Relaxed surfaces of Te2Ge3O12 (R-3)

Miller indices refer to the conventional cell with roughly a = 8.6 Å, c = 22.2 Å. A slab's termination, or an adsorbate's site, needn't be the most stable one. Unless it was free, the lattice is the bulk crystal's, which may come from another functional.

A (01-12) slab (12 Ge, 48 O and 8 Te atoms), relaxed in r2SCAN:
68
Lattice="8.5792 0 0 0 8.9739 0 0 0 26.5838" pbc="T T F"
O 3.46 2.51 7.306
O 0.616 7.84 7.355
O 6.188 3.246 7.859
O 3.61 7.858 8.334
O 6.634 8.231 8.261
O 3.891 5.049 8.493
O 7.277 5.589 8.586
Te 4.38 3.074 8.705
Te 8.185 7.201 8.656
Ge 5.071 8.61 9.002
Ge 3.061 6.389 9.118
Ge 6.951 3.969 9.259
O 1.302 6.09 9.336
O 5.039 1.3 9.393
O 2.97 2.956 10.064
O 8.368 3.327 10.091
O 5.46 3.816 10.19
O 5.192 7.574 10.444
O 8.294 7.546 10.541
O 2.826 6.9 11
Ge 1.051 6.546 11.289
O 3.278 0.389 11.386
Ge 3.028 2.122 11.563
O 1.277 4.873 11.816
O 7.231 4.875 11.891
Te 8.573 3.477 12
O 1.353 2.168 12.131
Te 4.254 7.885 12.065
O 7.181 2.193 12.211
O 4.725 6.106 12.531
O 5.836 8.752 12.573
O 4.255 2.729 12.673
O 0.905 7.411 12.854
Ge 6.162 5.392 13.176
Ge 6.707 1.025 13.408
O 3.384 7.98 13.73
O 0.035 3.688 13.911
O 7.032 6.639 14.01
O 8.144 0.311 14.053
O 5.688 4.224 14.373
O 2.937 4.249 14.452
Te 0.035 7.506 14.518
Te 4.296 2.941 14.584
O 5.638 1.542 14.693
O 3.012 1.544 14.768
Ge 1.261 4.295 15.02
O 1.011 6.028 15.197
Ge 3.239 8.845 15.295
O 1.463 8.492 15.584
O 4.575 7.845 16.042
O 7.677 7.817 16.14
O 7.409 2.602 16.393
O 4.501 3.09 16.493
O 1.32 3.461 16.519
O 2.988 0.327 17.247
O 7.829 5.117 17.191
Ge 5.918 2.448 17.325
Ge 1.228 0.028 17.466
Ge 7.797 6.781 17.582
Te 8.489 3.343 17.879
Te 4.684 8.19 17.928
O 5.592 0.828 17.998
O 0.398 1.368 18.091
O 6.234 7.161 18.323
O 0.679 7.533 18.25
O 6.681 3.171 18.725
O 3.673 7.552 19.229
O 0.829 3.908 19.278

A (01-12) slab (12 Ge, 48 O and 8 Te atoms), relaxed in r2SCAN with the first 28 atoms held:
68
Lattice="8.5792 0 0 0 8.9739 0 0 0 26.8938" pbc="T T F"
O 2.688 1.81 11.211
O 3.754 4.436 11.233
O 1.328 8.415 11.551
Te 4.29 2.688 11.745
O 1.376 5.711 11.668
O 7.247 5.669 11.731
Te 0 7.05 11.662
O 7.182 8.349 11.65
Ge 7.367 3.955 12.098
Ge 5.477 8.369 12.067
O 5.124 1.077 12.319
O 5.763 3.539 12.587
O 8.51 3.439 13.326
O 3.352 3.027 13.361
O 5.227 7.491 13.533
O 0.069 7.079 13.568
O 2.816 6.979 14.307
O 3.455 0.467 14.575
Ge 3.102 2.149 14.827
Ge 1.213 6.563 14.796
Te 4.29 7.83 15.149
O 1.397 2.169 15.243
Te 0 3.468 15.232
O 1.332 4.849 15.162
O 7.203 4.807 15.226
O 7.251 2.103 15.343
O 4.825 6.083 15.661
O 5.891 8.708 15.683
O 1.235 2.48 6.944
O 4.549 7.516 7.285
O 7.143 2.153 7.977
O 8.096 4.615 8.033
Te 0.363 2.921 8.403
Te 4.388 7.418 9.039
Ge 6.083 1.454 9.094
O 3.09 8.94 9.131
O 2.886 6.236 9.189
O 5.661 5.851 9.252
O 5.945 8.777 9.311
Ge 7.299 5.368 9.429
O 1.707 3.728 9.494
O 0.479 1.336 9.581
O 8.413 6.738 9.771
O 5.097 2.56 9.967
Ge 1.922 0.549 10.266
O 7.631 3.71 10.345
Ge 2.387 5.073 10.359
O 4.396 7.507 10.985
O 4.183 3.011 15.909
Ge 6.192 5.445 16.534
O 0.949 6.808 16.548
Ge 6.657 0.995 16.628
O 3.482 7.958 16.927
O 0.167 3.78 17.122
O 8.1 0.208 17.313
O 6.873 6.79 17.4
Ge 1.28 5.15 17.465
O 2.634 1.741 17.583
O 2.918 4.667 17.642
O 5.693 4.282 17.705
Ge 2.496 0.09 17.8
O 5.489 1.578 17.763
Te 4.191 3.1 17.855
Te 8.216 7.597 18.49
O 0.484 5.903 18.861
O 1.437 8.365 18.916
O 4.03 3.002 19.609
O 7.344 8.038 19.95

A (01-15) slab (18 Ge, 72 O and 12 Te atoms), relaxed in r2SCAN with the first 36 atoms held:
102
Lattice="8.5792 0 0 4.2896 14.4684 0 0 0 25.4997" pbc="T T F"
Ge 1.213 0.047 10.684
Ge 7.367 6.955 10.973
O 5.763 6.37 11.236
O 9.955 8.726 11.336
O 9.115 13.711 11.261
O 7.247 8.661 11.375
Te 4.29 1.041 11.546
O 4.334 10.77 11.515
O 3.455 2.743 11.718
O 3.352 5.576 11.716
Ge 10.468 12.755 11.748
O 8.51 5.963 11.861
Te 8.579 9.938 11.904
O 0.767 0.275 12.347
O 5.891 1.606 12.405
O 7.182 11.118 12.449
O 9.907 11.22 12.388
Ge 3.102 4.155 12.665
Ge 5.477 10.957 12.835
O 7.251 3.893 13.112
O 1.397 3.995 13.05
O 11.267 13.507 13.095
O 3.523 0.369 13.152
Te 8.579 5.174 13.596
O 8.648 9.149 13.639
Ge 6.69 2.357 13.751
O 5.227 9.536 13.784
O 5.124 12.37 13.782
O 4.246 4.342 13.985
Te 4.29 14.071 13.954
O 9.911 6.451 14.125
O 8.043 1.401 14.239
O 7.203 6.386 14.164
O 2.816 8.742 14.264
Ge 9.792 8.157 14.527
Ge 3.077 0.597 14.815
O 8.818 1.363 6.596
O 9.691 5.348 7.284
Te 8.807 7.151 7.742
O 8.01 9.113 7.848
O 9.738 11.909 7.789
O 6.621 0.253 7.948
O 3.466 3.14 7.947
O 8.292 12.133 7.92
Te 8.049 1.722 8.146
O 6.549 2.891 8.111
O 3.948 12.307 8.085
Ge 1.995 4.183 8.282
O 4.922 6.203 8.41
Ge 10.948 13.074 8.41
O 10.379 7.911 8.465
Ge 7.717 10.566 8.684
O 9.287 3.035 8.836
Ge 4.926 2.969 8.938
O 5.927 10.516 8.947
O 3.095 10.15 9.275
O 8.032 6.619 9.366
O 2.514 5.22 9.553
O 8.457 0.706 9.737
Te 4.455 11.389 9.696
O 5.096 1.465 9.885
Ge 11.03 8.623 9.935
Te 4.298 5.903 10.064
O 5.111 4.138 10.185
O 8.598 10.779 10.19
O 11.374 12.672 10.222
O 5.599 12.797 10.299
O 2.788 0.634 10.409
O 3.803 7.739 10.453
O 4.776 7.373 15.047
O 1.501 0.01 15.091
O 2.98 2.315 15.2
O 5.785 2.441 15.277
O 8.56 4.334 15.31
O 3.468 10.974 15.315
Te 4.281 9.209 15.436
Ge 6.129 6.49 15.565
O 12.062 13.647 15.615
Te 4.125 3.723 15.804
O 8.701 14.406 15.763
O 6.066 9.892 15.947
O 9.127 8.493 16.134
O 5.484 4.962 16.225
O 2.653 4.596 16.553
Ge 3.653 12.143 16.562
O 7.871 12.077 16.664
Ge 9.441 4.546 16.816
O 6.78 7.202 17.034
Ge 6.21 2.038 17.09
O 3.658 8.909 17.09
Ge 6.584 10.929 17.218
O 4.632 2.805 17.415
O 10.609 12.221 17.389
Te 9.109 13.39 17.353
O 6.248 0.391 17.551
O 8.867 2.979 17.58
O 5.113 11.972 17.553
O 7.42 3.203 17.711
O 9.148 5.999 17.651
Te 8.351 7.961 17.758
O 7.467 9.764 18.215
O 8.341 13.749 18.904

A (0001) slab (12 Ge, 48 O and 8 Te atoms), relaxed in r2SCAN with the first 34 atoms held:
68
Lattice="8.5792 0 0 -4.2896 7.4298 0 0 0 30.4369" pbc="T T F"
O -0.767 3.547 11.845
O 1.601 4.992 11.845
O -0.834 6.321 11.845
Te 4.29 2.477 12.135
O 3.352 1.317 13.31
O 5.763 2.245 13.31
O 3.754 3.868 13.31
Ge -1.213 2.882 13.387
Ge 2.4 4.939 13.387
Ge -1.188 7.039 13.387
O -0.069 1.573 13.633
O 2.962 6.584 13.633
O -2.893 6.703 13.633
O -1.332 4.133 14.613
O 1.376 4.209 14.613
O -0.044 6.517 14.613
Te 0 0 14.71
Te 0 4.953 15.726
O 7.203 0.744 15.824
O 1.332 0.82 15.824
O 4.334 5.866 15.824
O 0.069 3.38 16.803
O -1.397 5.68 16.803
O 1.328 5.799 16.803
Ge 6.179 0.014 17.05
O 4.825 1.085 17.127
Ge 1.213 2.072 17.05
O 2.816 2.708 17.127
O 5.227 3.636 17.127
Ge 5.477 5.344 17.05
Te 4.29 2.477 18.302
O 0.767 1.406 18.591
O -3.455 6.062 18.591
O 2.688 7.391 18.591
O 6.966 0.624 8.623
O 1.347 1.085 8.623
O 4.556 5.721 8.623
Te 0 0 9.559
O 1.041 3.915 9.568
O -1.42 4.571 9.568
O 0.379 6.374 9.568
Ge 5.889 0.1 9.966
Ge 1.432 2.28 9.966
Ge 5.548 5.049 9.966
O 0.052 1.509 10.731
O -3.009 6.63 10.731
O 2.957 6.72 10.731
Te 0 4.953 10.798
O 5.211 1.289 10.994
O 2.801 2.273 10.994
O 4.858 3.868 10.994
O 3.722 1.085 19.443
O 5.779 2.68 19.443
O 3.369 3.664 19.443
Te 0 0 19.639
O -0.052 3.444 19.706
O 1.333 5.663 19.706
O -1.281 5.753 19.706
Ge -1.432 2.673 20.471
Ge 2.691 4.853 20.471
Ge -1.258 7.334 20.471
O 1.42 0.383 20.868
O 7.538 1.038 20.868
Te 0 4.953 20.878
O 3.911 6.009 20.868
O -1.347 3.868 21.814
O 1.613 4.329 21.814
O -0.266 6.662 21.814

A (10-14) slab (18 Ge, 72 O and 12 Te atoms), relaxed in r2SCAN with the first 42 atoms held:
102
Lattice="8.5792 0 0 0 12.415 0 0 0 27.7286" pbc="T T F"
O 0.044 4.426 11.338
Te 0 8.624 11.404
O 7.812 10.365 11.432
O 3.352 0.612 11.608
O 0.937 6.991 11.642
O 5.057 9.653 11.818
Te 4.29 11.394 11.846
O 4.246 3.177 11.912
Te 4.29 5.096 11.966
O 4.358 7 12.055
O 7.106 7.731 12.201
Ge 3.102 2.021 12.576
O 1.397 2.438 12.582
Ge 5.502 8.193 12.647
O 7.251 2.533 12.653
O 2.688 10.806 12.689
O 0.536 9.027 13.18
O 5.666 5.018 13.303
O 2.957 5.079 13.349
O 5.124 11.866 13.49
Ge 6.69 3.697 13.842
Ge 1.889 9.834 13.887
O 3.455 1.665 14.239
O 2.913 8.513 14.426
O 5.622 8.452 14.38
O 8.043 4.505 14.549
O 5.891 2.725 15.039
Ge 3.077 5.338 15.082
O 1.328 10.998 15.075
O 7.182 11.093 15.147
Ge 5.477 11.51 15.153
O 1.473 5.8 15.527
O 4.221 6.531 15.674
Te 4.29 8.436 15.762
O 4.334 10.354 15.817
Te 4.29 2.138 15.882
O 3.523 3.879 15.911
O 5.227 0.504 16.12
O 7.642 6.541 16.087
O 0.767 3.166 16.296
Te 0 4.907 16.325
O 8.535 9.105 16.39
O 7.956 6.982 7.088
O 8.054 9.834 7.277
Te 0.029 5.105 7.388
Te 0.153 11.727 7.449
O 1.594 3.805 7.524
O 1.147 1.075 7.579
Ge 8.497 8.326 8.021
O 6.954 4.508 8.141
O 1.709 8.32 8.08
O 4.644 3.178 8.326
Ge 2.001 2.355 8.38
O 1.657 11.129 8.411
O 3.772 2.088 8.762
O 7.546 11.985 8.901
O 0.712 5.856 9.008
Ge 2.24 9.62 9.103
O 3.976 9.884 9.34
Ge 6.004 3.703 9.395
O 7.842 8.266 9.68
O 7.119 2.477 9.996
O 1.39 2.572 10.018
O 3.675 11.165 9.989
O 5.573 4.987 10.543
O 2.893 5.184 10.66
Ge 1.181 5.567 10.673
O 1.611 9.37 10.707
Ge 7.427 11.865 10.651
O 5.786 12.265 11.027
O 8.558 0.605 11.323
Te 0 2.505 11.291
O 0.021 0.511 16.406
Te 0 11.026 16.437
O 2.793 1.266 16.702
O 6.968 4.161 17.022
Ge 1.152 1.666 17.078
Ge 7.398 7.964 17.055
O 5.686 8.347 17.068
O 3.006 8.544 17.186
O 4.904 2.366 17.74
O 7.189 10.959 17.711
O 1.46 11.054 17.733
O 0.737 5.266 18.049
Ge 2.575 9.828 18.334
O 4.603 3.647 18.389
Ge 6.339 3.911 18.626
O 7.867 7.676 18.721
O 1.033 1.546 18.827
O 4.808 11.444 18.967
O 6.922 2.403 19.317
Ge 6.578 11.176 19.349
O 3.936 10.353 19.403
O 6.87 5.211 19.649
O 1.625 9.023 19.588
Ge 0.083 5.205 19.708
O 7.433 0.041 20.149
O 6.985 9.726 20.205
Te 8.426 1.804 20.28
Te 8.55 8.426 20.341
O 0.525 3.697 20.451
O 0.624 6.549 20.641

A (11-23) slab (18 Ge, 72 O and 12 Te atoms), relaxed in r2SCAN with the first 34 atoms held:
102
Lattice="8.9739 0 0 4.1009 14.2825 0 0 0 24.9192" pbc="T T F"
Te 7.05 3.129 10.852
O 2.608 7.022 10.887
O 8.908 9.376 10.938
O 7.128 13.655 10.928
O 6.204 9.282 11.022
O 8.349 4.393 11.447
O 5.669 4.299 11.492
Ge 3.955 4.033 11.77
O 3.835 10.36 11.919
O 4.568 13.035 11.977
O 11.08 13.727 12.013
O 7.635 7.261 12.056
Te 11.931 12.034 12.132
O 3.439 2.47 12.38
Ge 5.091 9.251 12.379
O 10.183 11.329 12.361
Ge 6.25 13.244 12.357
O 7.079 2.24 12.539
Ge 9.528 9.741 12.54
Ge 8.369 5.748 12.562
O 4.436 7.663 12.558
Te 2.688 6.958 12.787
O 3.539 5.266 12.906
O 10.051 5.958 12.942
O 6.984 11.731 12.864
O 10.784 8.633 13
Ge 6.563 0.677 13.149
O 4.849 0.41 13.427
O 2.169 0.317 13.472
O 8.415 9.711 13.897
O 7.491 5.338 13.992
O 5.711 9.617 13.981
O 12.011 11.971 14.032
Te 3.468 1.581 14.068
O 7.305 6.033 7.04
Te 11.147 9.688 7.248
O 9.562 10.673 7.335
O 6.64 1.143 7.415
O 7.112 12.084 7.476
O 7.872 1.904 7.564
O 1.828 3.466 7.638
O 3.416 10.994 7.737
O 4.405 2.848 7.98
O 4.662 5.459 8.147
O 2.19 6.012 8.259
Ge 8.07 10.802 8.332
Te 3.207 4.306 8.385
Ge 6.491 5.579 8.39
O 4.342 0.021 8.513
O 12.247 13.743 8.537
Ge 5.305 1.509 8.58
O 7.548 9.161 8.649
O 1.683 0.498 8.701
Ge 8.907 1.025 8.792
O 11.012 8.801 8.877
Ge 3.777 12.189 9.033
Te 6.969 13.252 9.094
O 6.946 4.003 9.173
Ge 10.644 7.124 9.443
O 5.449 12.057 9.484
O 6.301 6.882 9.697
O 8.938 6.958 9.687
O 8.205 11.849 9.711
O 5.778 1.78 10.259
O 8.555 1.946 10.273
O 3.033 4.122 10.269
Te 7.548 8.128 10.327
O 11.611 11.805 10.276
O 1.963 2.764 14.646
O 3.008 7.187 14.643
Te 7.071 10.865 14.592
O 7.485 0.588 14.651
O 4.74 2.93 14.661
O 6.414 7.143 15.208
O 5.681 12.035 15.232
O 8.318 12.11 15.222
O 9.17 6.936 15.435
Ge 3.975 11.869 15.476
O 3.572 0.707 15.747
Te 7.65 5.741 15.825
Ge 10.842 6.803 15.887
O 3.607 10.191 16.042
Ge 1.611 3.685 16.127
O 8.835 4.212 16.218
Ge 5.213 3.201 16.34
O 7.071 9.832 16.27
O 6.176 4.689 16.406
O 2.372 5.249 16.382
Te 7.311 0.404 16.534
Ge 8.128 13.413 16.529
Ge 6.549 8.191 16.588
O 12.429 12.98 16.66
O 9.957 13.533 16.772
O 6.113 1.862 16.939
O 11.203 7.998 17.182
O 8.69 1.244 17.282
O 2.646 2.806 17.356
O 7.507 6.908 17.443
O 3.878 3.567 17.504
O 5.057 8.319 17.585
Te 3.472 9.304 17.671
O 7.314 12.959 17.879

A (11-20) slab (18 Ge, 72 O and 12 Te atoms), relaxed in r2SCAN with the first 42 atoms held:
102
Lattice="8.9739 0 0 0.7721 12.391 0 0 0 27.1288" pbc="T T F"
Te 7.058 1.702 11.42
O 2.111 2.492 11.376
Te 2.177 4.411 11.42
O 7.54 6.074 11.351
Te 7.569 7.98 11.42
Te 2.688 10.689 11.42
O 2.206 6.317 11.488
O 7.635 9.899 11.464
O 5.31 2.214 11.955
O 2.608 8.95 12.187
O 1.077 11.263 12.254
O 6.719 0.086 12.357
Ge 1.69 7.544 12.632
Ge 8.369 11.011 12.607
O 3.542 4.3 12.748
O 0.838 4.416 12.796
O 8.95 7.911 12.752
O 6.27 7.992 12.816
O 3.539 11.531 12.893
O 7.936 2.236 13.021
Ge 4.655 3.064 13.309
Ge 0.218 3.131 13.82
O 5.911 3.959 14.108
O 2.106 7.056 14.236
O 4.035 1.779 14.333
O 8.349 10.594 14.312
O 1.331 1.896 14.381
O 5.669 10.675 14.377
Ge 6.25 7.575 14.522
Ge 3.955 11.042 14.497
O 7.128 6.109 14.772
O 4.568 7.324 14.875
O 3.037 9.637 14.942
O 8.536 3.981 15.173
O 3.439 12.27 15.64
Te 2.696 1.785 15.709
Te 6.789 4.494 15.709
Te 2.957 7.897 15.709
O 6.984 8.688 15.665
Te 7.05 10.606 15.709
O 6.307 0.121 15.778
O 2.762 3.703 15.753
O 5.085 2.094 7.034
O 2.821 4.013 7.297
Te 2.927 7.906 7.289
Te 3.021 2.118 7.427
O 1.228 8.974 7.566
O 4.319 6.463 7.713
O 1.92 6.587 8.31
O 4.012 9.095 8.335
Ge 3.195 5.325 8.432
O 6.627 10.014 8.365
O 1.366 1.82 8.526
O 7.255 4.668 8.566
Ge 5.534 2.437 8.69
O 5.889 4.219 8.829
O 7.913 10.509 8.851
Ge 9.336 9.365 9.028
O 3.82 2.146 9.164
Ge 5.314 9.391 9.495
O 6.374 1.266 9.679
O 1.674 10.144 9.895
O 0.78 4.53 10.041
O 3.464 4.641 10.027
O 8.82 7.944 9.957
Ge 1.354 1.393 10.214
Ge 8.023 4.832 10.203
O 6.084 7.987 10.218
O 3.002 12.302 10.465
O 8.679 1.065 10.672
O 4.462 10.227 10.78
O 7.255 3.501 10.959
O 6.592 2.694 16.169
O 1.183 8.36 16.349
O 5.168 5.13 16.457
O 2.643 6.285 16.664
Ge 5.824 1.364 16.925
Ge 3.519 4.802 16.915
O 8.535 10.599 16.911
O 1.409 1.555 17.101
O 4.093 1.665 17.088
O 3.971 8.442 17.234
O 5.799 10.642 17.172
O 7.473 4.93 17.45
Ge 9.305 9.196 17.634
O 1.053 4.049 17.965
Ge 5.283 9.221 18.101
O 7.958 1.976 18.3
O 6.706 8.078 18.277
Ge 8.313 3.758 18.439
O 6.592 1.527 18.563
O 3.507 4.376 18.603
Ge 1.678 0.87 18.697
O 7.992 8.572 18.764
O 1.633 9.492 18.794
O 3.725 11.999 18.819
O 1.326 12.124 19.416
O 4.417 9.613 19.563
Te 1.852 4.078 19.702
O 2.052 2.183 19.832
Te 2.718 10.68 19.84
O 8.762 4.102 20.095
